Relaxed crystal structures

Rb2PtCl6 (Fm-3m), relaxed in r2SCAN:
{"group": "Fm-3m", "cell": {"a": 9.993}, "sites": [["Rb", "8c", 0.25, 0.25, 0.25], ["Pt", "4a", 0, 0, 0], ["Cl", "24e", 0.2337, 0, 0]]}

Cs2TiCl6 (Fm-3m), relaxed in r2SCAN:
{"group": "Fm-3m", "cell": {"a": 10.343}, "sites": [["Cs", "8c", 0.25, 0.25, 0.25], ["Ti", "4a", 0, 0, 0], ["Cl", "24e", 0.2277, 0, 0]]}

Cs2SbCl6 (P4/mmm), relaxed in r2SCAN:
{"group": "P4/mmm", "cell": {"a": 7.47, "c": 10.426}, "sites": [["Cs", "4i", 0, 0.5, 0.2335], ["Sb", "1a", 0, 0, 0], ["Sb", "1d", 0.5, 0.5, 0.5], ["Cl", "4j", 0.2481, 0.2481, 0], ["Cl", "2g", 0, 0, 0.2524], ["Cl", "4k", 0.2694, 0.2694, 0.5], ["Cl", "2h", 0.5, 0.5, 0.2669]]}

Rb2SbCl6 (P4/mmm), relaxed in r2SCAN:
{"group": "P4/mmm", "cell": {"a": 7.304, "c": 10.124}, "sites": [["Rb", "4i", 0, 0.5, 0.2273], ["Sb", "1a", 0, 0, 0], ["Sb", "1d", 0.5, 0.5, 0.5], ["Cl", "2g", 0, 0, 0.2595], ["Cl", "2h", 0.5, 0.5, 0.2613], ["Cl", "4j", 0.2536, 0.2536, 0], ["Cl", "4k", 0.2654, 0.2654, 0.5]]}

K2SbCl6 (P-1), relaxed in r2SCAN:
{"group": "P-1", "cell": {"a": 7.269, "b": 7.402, "c": 9.901, "alpha": 89.3, "beta": 89.3, "gamma": 89.47}, "sites": [["Sb", "1a", 0, 0, 0], ["Sb", "1h", 0.5, 0.5, 0.5], ["K", "2i", 0.983, 0.4361, 0.2242], ["K", "2i", 0.4946, 0.9473, 0.2207], ["Cl", "2i", 0.0624, 0.0116, 0.2634], ["Cl", "2i", 0.2138, 0.2853, 0.9668], ["Cl", "2i", 0.7108, 0.216, 0.0337], ["Cl", "2i", 0.4257, 0.5057, 0.2648], ["Cl", "2i", 0.3135, 0.7664, 0.535], ["Cl", "2i", 0.7625, 0.6882, 0.4523]]}

K2BiCl6 (P21/c), no spin, relaxed in r2SCAN:
{"group": "P2_1/c", "cell": {"a": 7.191, "b": 7.561, "c": 12.18, "beta": 124.91}, "sites": [["K", "4e", 0.2713, 0.0727, 0.7513], ["Bi", "2a", 0, 0, 0], ["Cl", "4e", 0.1751, 0.012, 0.2551], ["Cl", "4e", 0.2279, 0.7109, 0.0349], ["Cl", "4e", 0.3365, 0.193, 0.041]]}

Cs2SbCl6 (C2/m), relaxed in r2SCAN:
{"group": "C2/m", "cell": {"a": 17.623, "b": 7.444, "c": 12.287, "beta": 134.25}, "sites": [["Sb", "2a", 0, 0, 0], ["Sb", "2c", 0, 0, 0.5], ["Cs", "4i", 0.3246, 0, 0.1896], ["Cs", "4i", 0.3452, 0, 0.721], ["Cl", "4i", 0.177, 0, 0.2958], ["Cl", "8j", 0.911, 0.254, 0.0323], ["Cl", "4i", 0.1573, 0, 0.7672], ["Cl", "8j", 0.9208, 0.2312, 0.531]]}

Cs2SbCl6 (P-3m1), relaxed in r2SCAN:
{"group": "P-3m1", "cell": {"a": 7.324, "c": 6.176}, "sites": [["Cs", "2d", "1/3", "2/3", 0.2392], ["Sb", "1b", 0, 0, 0.5], ["Cl", "6i", 0.1657, 0.8343, 0.7277]]}

Cu2TiCl6 (P-3), relaxed in r2SCAN:
{"group": "P-3", "cell": {"a": 6.271, "c": 6.008}, "sites": [["Ti", "1a", 0, 0, 0], ["Cu", "2d", "1/3", "2/3", 0.2172], ["Cl", "6g", 0.3097, 0.0068, 0.232]]}
